Relaxed point defects in CdP2 (P43212)

Each is one defect in a periodic cell, named by the atoms that it adds and removes. Nearby atoms may have rearranged, and its site needn't be the most stable one. Unless it was free, the lattice is the bulk crystal's, which may come from another functional.

C in place of one P atom (CCd32P63, atomic moments summing to 0.5 μB), loosely relaxed in r2SCAN:
96
Lattice="10.6356 0 0 0 10.6356 0 0 0 19.8375" pbc="T T T"
Cd 3.346 0.802 0.964
Cd 8.684 0.821 0.982
Cd 3.348 6.134 0.97
Cd 8.666 6.135 0.965
P 1.538 4.282 1.301
P 6.859 4.286 1.309
P 1.533 9.593 1.321
P 6.857 9.615 1.305
P 2.574 2.777 2.469
P 7.903 2.795 2.493
P 5.234 5.187 2.505
P 10.553 5.191 2.499
P 2.572 8.094 2.499
P 7.895 8.11 2.474
P 5.233 10.509 2.511
P 10.561 10.509 2.531
P 4.199 3.681 3.667
P 9.534 3.699 3.688
P 4.197 9.011 3.688
P 9.514 9.005 3.688
Cd 6.019 1.849 4.024
Cd 0.674 7.142 4.036
Cd 6.016 7.163 4.012
Cd 0.714 1.851 4.051
Cd 3.486 4.621 5.926
Cd 3.459 9.998 5.939
Cd 8.85 4.623 5.996
Cd 8.836 9.988 5.952
P 6.989 1.149 6.289
P 1.617 6.382 6.293
P 7.015 6.458 6.262
P 1.653 1.219 6.356
P 5.459 0.121 7.427
P 5.488 5.419 7.387
P 2.506 8.063 7.429
P 0.132 0.162 7.483
P 7.897 2.743 7.529
P 7.884 8.089 7.465
P 2.408 2.943 7.578
P 0.304 5.237 7.658
C 1.05 3.792 8.419
P 6.35 3.793 8.616
P 1.018 9.112 8.617
P 6.352 9.112 8.619
Cd 4.449 2.027 8.929
Cd 4.506 7.295 8.929
Cd 10.058 2.213 9.017
Cd 9.84 7.281 8.972
Cd 1.781 4.368 10.62
Cd 7.285 4.485 10.875
Cd 1.975 9.802 10.873
Cd 7.333 9.855 10.856
P 3.732 6.263 11.134
P 3.787 1.008 11.18
P 9.146 1.069 11.181
P 9.078 6.333 11.208
P 2.718 2.531 12.299
P 2.745 7.789 12.313
P 0.091 0.12 12.403
P 5.411 0.12 12.388
P 8.075 2.533 12.382
P 0.075 5.402 12.355
P 5.379 5.42 12.361
P 8.05 7.844 12.369
P 1.126 6.893 13.525
P 6.408 6.926 13.538
P 1.138 1.624 13.555
P 6.434 1.627 13.561
Cd 4.598 3.468 13.867
Cd 9.961 3.459 13.914
Cd 4.605 8.767 13.871
Cd 9.959 8.757 13.894
Cd 1.854 0.677 15.821
Cd 7.168 0.675 15.818
Cd 1.844 5.985 15.811
Cd 7.152 5.994 15.811
P 3.69 4.172 16.161
P 9.004 4.183 16.169
P 3.687 9.489 16.155
P 9.015 9.496 16.16
P 5.191 5.207 17.331
P 10.509 5.217 17.332
P 5.193 10.523 17.321
P 10.514 10.533 17.331
P 2.789 2.552 17.367
P 8.106 2.554 17.368
P 2.782 7.869 17.36
P 8.104 7.874 17.358
P 4.293 1.509 18.529
P 9.612 1.518 18.535
P 4.288 6.834 18.529
P 9.607 6.84 18.531
Cd 0.819 3.335 18.872
Cd 6.136 3.328 18.879
Cd 0.82 8.653 18.879
Cd 6.137 8.653 18.873

C in place of one P atom (CCd64P127, charge -1), relaxed in r2SCAN:
192
Lattice="10.6356 10.6356 0 -10.6356 10.6356 0 0 0 19.8375" pbc="T T T"
Cd 3.336 6.128 0.947
Cd -7.308 11.444 0.944
Cd 8.654 11.446 0.945
Cd -1.986 16.772 0.938
Cd -1.985 6.125 0.951
Cd -1.986 11.444 0.955
Cd 3.34 11.449 0.951
Cd 3.335 16.766 0.953
P -3.801 4.288 1.298
P 1.52 4.286 1.292
P -9.121 9.604 1.295
P -3.803 9.607 1.299
P 1.521 9.61 1.298
P 6.839 9.606 1.291
P -3.801 14.926 1.291
P 1.519 14.928 1.299
P -2.763 2.783 2.459
P 2.556 2.783 2.459
P -0.104 5.186 2.497
P -8.084 8.101 2.461
P -2.766 8.101 2.46
P 2.558 8.103 2.459
P 7.873 8.103 2.459
P -5.428 10.508 2.499
P -0.104 10.506 2.5
P 5.22 10.508 2.498
P -2.765 13.422 2.458
P 2.556 13.423 2.462
P -5.421 15.827 2.498
P -0.106 15.831 2.497
P 5.213 15.824 2.501
P -0.105 21.143 2.498
P -1.14 3.681 3.663
P -6.462 9.002 3.665
P -1.139 8.998 3.659
P 4.182 9.002 3.66
P -6.457 14.32 3.66
P -1.141 14.323 3.659
P 4.178 14.32 3.668
P -1.141 19.639 3.663
Cd 0.676 1.841 4.012
Cd -4.644 7.162 4.012
Cd 0.678 7.159 4.006
Cd 5.997 7.162 4.009
Cd -4.645 12.48 4.005
Cd 0.675 12.482 4.007
Cd 6.001 12.482 4.018
Cd 0.675 17.801 4.018
Cd -1.833 4.613 5.947
Cd 3.474 4.636 5.927
Cd -7.179 9.955 5.934
Cd -1.846 9.958 5.92
Cd 3.485 9.96 5.927
Cd 8.804 9.96 5.931
Cd -1.844 15.28 5.925
Cd 3.469 15.291 5.93
P -3.674 6.442 6.263
P 1.641 6.457 6.262
P -9.013 11.769 6.271
P -3.683 11.773 6.261
P 1.64 11.776 6.263
P 6.969 11.779 6.276
P -3.685 17.091 6.269
P 1.633 17.11 6.286
P -5.185 5.42 7.431
P 0.138 5.42 7.427
P -10.52 10.746 7.443
P -5.191 10.737 7.419
P 0.13 10.739 7.419
P 5.456 10.74 7.427
P -5.194 16.057 7.432
P 0.124 16.062 7.432
P 2.526 2.76 7.463
P -2.781 8.074 7.459
P 2.538 8.08 7.467
P 7.852 8.079 7.466
P -2.792 13.398 7.466
P 2.53 13.403 7.469
P 7.873 13.377 7.512
P 2.516 18.737 7.505
P 1.03 3.798 8.631
P -4.29 9.111 8.614
P 1.027 9.115 8.623
P 6.365 9.13 8.641
P -4.305 14.422 8.63
P 1.022 14.437 8.632
P 6.348 14.43 8.634
P 1.018 19.782 8.672
Cd -6.135 7.308 8.977
Cd -0.81 7.292 8.976
Cd 4.522 7.314 8.985
Cd -6.154 12.596 8.991
Cd -0.814 12.618 8.97
Cd 4.51 12.619 8.971
Cd -0.804 17.955 8.982
Cd -0.787 1.952 9.088
Cd -3.301 4.443 10.91
Cd 1.986 4.457 10.911
Cd -3.355 9.811 10.886
Cd 1.991 9.814 10.882
Cd 7.428 9.869 10.869
Cd -3.332 15.142 10.882
Cd 1.974 15.145 10.902
Cd -8.945 9.891 11.08
P -1.516 6.32 11.228
P 3.793 6.323 11.218
P -6.912 11.619 11.21
P -1.531 11.649 11.22
P 3.812 11.645 11.222
P -1.523 16.98 11.229
P 3.787 16.981 11.222
P 9.363 11.531 11.369
C 0.077 0.244 12.42
P -5.213 5.437 12.412
P 0.099 5.426 12.443
P 5.417 5.435 12.423
P -2.557 7.835 12.377
P 2.767 7.837 12.378
P 5.465 10.749 12.393
P -5.251 10.758 12.395
P 0.101 10.758 12.417
P -7.974 13.091 12.399
P 8.159 13.094 12.353
P -2.569 13.157 12.381
P 2.775 13.155 12.382
P 0.104 16.101 12.44
P -2.551 18.491 12.376
P 2.737 18.492 12.372
P 0.974 1.416 13.458
P -4.187 6.948 13.576
P 1.139 6.946 13.579
P 6.463 6.95 13.573
P -4.213 12.263 13.564
P 1.139 12.266 13.575
P 6.501 12.262 13.556
P 1.108 17.642 13.59
Cd -0.581 19.711 13.675
Cd -0.628 3.384 13.928
Cd -6.011 8.787 13.9
Cd -0.677 8.777 13.917
Cd 4.661 8.798 13.899
Cd -6.071 14.077 13.879
Cd -0.678 14.111 13.913
Cd 4.675 14.087 13.918
Cd -8.814 11.29 15.731
Cd -3.463 5.977 15.821
Cd 1.847 5.985 15.829
Cd -3.484 11.307 15.818
Cd 1.849 11.303 15.829
Cd 7.196 11.29 15.811
Cd -3.466 16.623 15.82
Cd 1.83 16.641 15.816
P 9.055 9.493 16.099
P -1.624 4.167 16.162
P 3.682 4.175 16.165
P -6.956 9.486 16.169
P -1.638 9.493 16.175
P 3.691 9.491 16.168
P -1.634 14.804 16.18
P 3.678 14.815 16.167
P -0.127 5.207 17.333
P 5.191 5.205 17.329
P -5.454 10.524 17.33
P -0.127 10.524 17.335
P 5.199 10.536 17.32
P 10.511 10.537 17.312
P -7.867 13.168 17.327
P -0.13 15.846 17.34
P 5.19 15.845 17.329
P -2.507 18.523 17.319
P -2.528 2.549 17.368
P -7.847 7.867 17.377
P -2.533 7.865 17.375
P 2.797 7.868 17.375
P -2.533 13.179 17.378
P 2.786 13.188 17.373
P -1.022 1.515 18.53
P -6.34 6.831 18.535
P -1.022 6.832 18.535
P 4.311 6.837 18.534
P -6.367 12.149 18.517
P -1.024 12.147 18.539
P 4.298 12.153 18.53
P -1.029 17.484 18.519
Cd 6.164 8.655 18.845
Cd 0.824 3.318 18.862
Cd -4.508 8.65 18.874
Cd 0.82 8.644 18.876
Cd -4.521 13.956 18.872
Cd 0.813 13.968 18.878
Cd 6.141 13.967 18.868
Cd 0.808 19.305 18.857

C in place of one P atom (CCd64P127, charge +1), relaxed in r2SCAN:
192
Lattice="10.6356 10.6356 0 -10.6356 10.6356 0 0 0 19.8375" pbc="T T T"
Cd -7.305 11.451 0.942
Cd -1.987 6.134 0.959
Cd 3.328 6.134 0.961
Cd -1.984 11.447 0.955
Cd 3.327 11.45 0.961
Cd 8.648 11.452 0.96
Cd -1.99 16.762 0.951
Cd 3.33 16.77 0.955
P -3.801 4.298 1.304
P 1.518 4.291 1.297
P -9.119 9.613 1.297
P -3.803 9.613 1.293
P 1.519 9.612 1.301
P 6.834 9.617 1.298
P -3.808 14.923 1.29
P 1.516 14.933 1.296
P -2.769 2.788 2.464
P 2.555 2.782 2.457
P -0.107 5.186 2.499
P -8.085 8.106 2.461
P -2.77 8.106 2.458
P 2.55 8.104 2.465
P 7.865 8.101 2.451
P -5.429 10.511 2.49
P -0.106 10.508 2.497
P 5.21 10.51 2.5
P -2.767 13.421 2.454
P 2.548 13.426 2.459
P -5.427 15.822 2.496
P -0.109 15.829 2.496
P 5.209 15.832 2.499
P -0.11 21.14 2.496
P -1.14 3.678 3.663
P -6.46 9.004 3.658
P -1.141 9 3.655
P 4.179 8.998 3.659
P -6.459 14.314 3.661
P -1.144 14.318 3.653
P 4.173 14.324 3.658
P -1.145 19.628 3.651
Cd 0.674 1.84 3.999
Cd -4.643 7.164 4.007
Cd 0.67 7.159 4.009
Cd 5.989 7.159 3.998
Cd -4.643 12.478 3.999
Cd 0.67 12.481 4.002
Cd 5.984 12.486 4.001
Cd 0.675 17.796 4.008
Cd -1.832 4.628 5.932
Cd 3.464 4.627 5.923
Cd -7.164 9.955 5.921
Cd -1.842 9.963 5.909
Cd 3.461 9.951 5.911
Cd 8.771 9.952 5.893
Cd -1.846 15.275 5.91
Cd 3.47 15.284 5.915
P -3.672 6.442 6.263
P 1.626 6.438 6.274
P -9.011 11.77 6.265
P -3.678 11.775 6.255
P 1.634 11.771 6.258
P 6.943 11.771 6.267
P -3.688 17.089 6.257
P 1.64 17.103 6.271
P -5.187 5.416 7.426
P -10.509 10.693 7.402
P -5.181 10.732 7.414
P 0.128 10.734 7.418
P 5.437 10.734 7.424
P -5.192 16.052 7.422
P 0.133 16.051 7.414
P 2.523 2.747 7.485
P 0.129 5.403 7.452
P -2.773 8.074 7.451
P 2.529 8.071 7.462
P 7.856 8.074 7.451
P -2.782 13.397 7.458
P 2.529 13.399 7.452
P 7.834 13.38 7.491
P 2.529 18.725 7.483
P -4.277 9.111 8.612
P 1.024 9.112 8.621
P 6.353 9.115 8.614
P -4.29 14.429 8.619
P 1.025 14.429 8.62
P 6.325 14.427 8.639
P 1.022 3.773 8.662
P 1.024 19.753 8.651
Cd -0.817 1.916 8.917
Cd -0.8 17.928 8.944
Cd -6.118 7.315 8.955
Cd -0.812 7.301 8.969
Cd 4.502 7.293 8.964
Cd -6.116 12.604 8.96
Cd -0.809 12.614 8.958
Cd 4.485 12.618 8.954
Cd -3.325 4.499 10.881
Cd 2 4.469 10.918
Cd -3.311 9.819 10.862
Cd 1.99 9.819 10.868
Cd 7.298 9.763 10.877
Cd -3.328 15.121 10.873
Cd 2.007 15.14 10.861
Cd -8.833 9.961 10.956
P -1.515 6.336 11.225
P 3.807 6.324 11.222
P -6.816 11.642 11.214
P -1.501 11.655 11.214
P 3.811 11.654 11.209
P -1.505 16.966 11.205
P 3.778 17.021 11.207
P 9.314 11.538 11.432
C 0.261 0.668 12.066
P -7.9 7.917 12.348
P -2.487 2.52 12.399
P 5.437 5.436 12.422
P -5.229 5.471 12.408
P 0.118 5.455 12.422
P -2.545 7.85 12.379
P 2.776 7.845 12.366
P -5.186 10.759 12.403
P 0.12 10.761 12.415
P 5.457 10.773 12.398
P -7.833 13.12 12.416
P -2.532 13.163 12.377
P 2.786 13.165 12.373
P 0.111 16.062 12.412
P -2.518 18.471 12.393
P 0.994 1.608 13.376
P -4.176 6.96 13.574
P 1.15 6.968 13.573
P 6.46 6.953 13.58
P -4.157 12.264 13.569
P 1.158 12.27 13.571
P 6.493 12.295 13.556
P 1.188 17.551 13.56
Cd -5.978 8.8 13.894
Cd -0.669 8.797 13.923
Cd 4.645 8.809 13.905
Cd -5.96 14.091 13.949
Cd -0.665 14.088 13.935
Cd 4.654 14.127 13.908
Cd -0.658 3.529 13.961
Cd -0.719 19.118 14.139
Cd -3.478 6.01 15.839
Cd 1.838 6.011 15.828
Cd -8.839 11.29 15.75
Cd -3.466 11.306 15.828
Cd 1.842 11.311 15.832
Cd 7.12 11.369 15.845
Cd -3.494 16.615 15.846
Cd 1.86 16.607 15.849
P -6.964 9.491 16.137
P -1.637 4.201 16.192
P 3.68 4.205 16.159
P -1.631 9.5 16.177
P 3.683 9.502 16.167
P 8.964 9.548 16.2
P -1.648 14.814 16.175
P 3.693 14.808 16.171
P -0.124 5.234 17.344
P 5.179 5.216 17.349
P -5.468 10.536 17.301
P -0.127 10.54 17.335
P 5.183 10.538 17.34
P 10.507 10.549 17.34
P -7.883 13.194 17.301
P -0.138 15.856 17.328
P 5.187 15.858 17.339
P -2.534 2.577 17.389
P -7.858 7.878 17.36
P -2.533 7.883 17.38
P 2.782 7.884 17.37
P -2.542 13.188 17.378
P 2.783 13.193 17.373
P -2.543 18.518 17.375
P -1.025 1.534 18.54
P -6.353 6.848 18.531
P 4.281 6.846 18.538
P -1.026 6.852 18.544
P -6.394 12.152 18.489
P -1.027 12.161 18.537
P 4.285 12.16 18.54
P -1.029 17.484 18.528
Cd 0.823 3.345 18.87
Cd -4.516 8.667 18.871
Cd 0.812 8.664 18.882
Cd 6.111 8.657 18.891
Cd -4.532 13.951 18.879
Cd 0.809 13.974 18.881
Cd 6.115 13.979 18.893
Cd 0.817 19.288 18.885
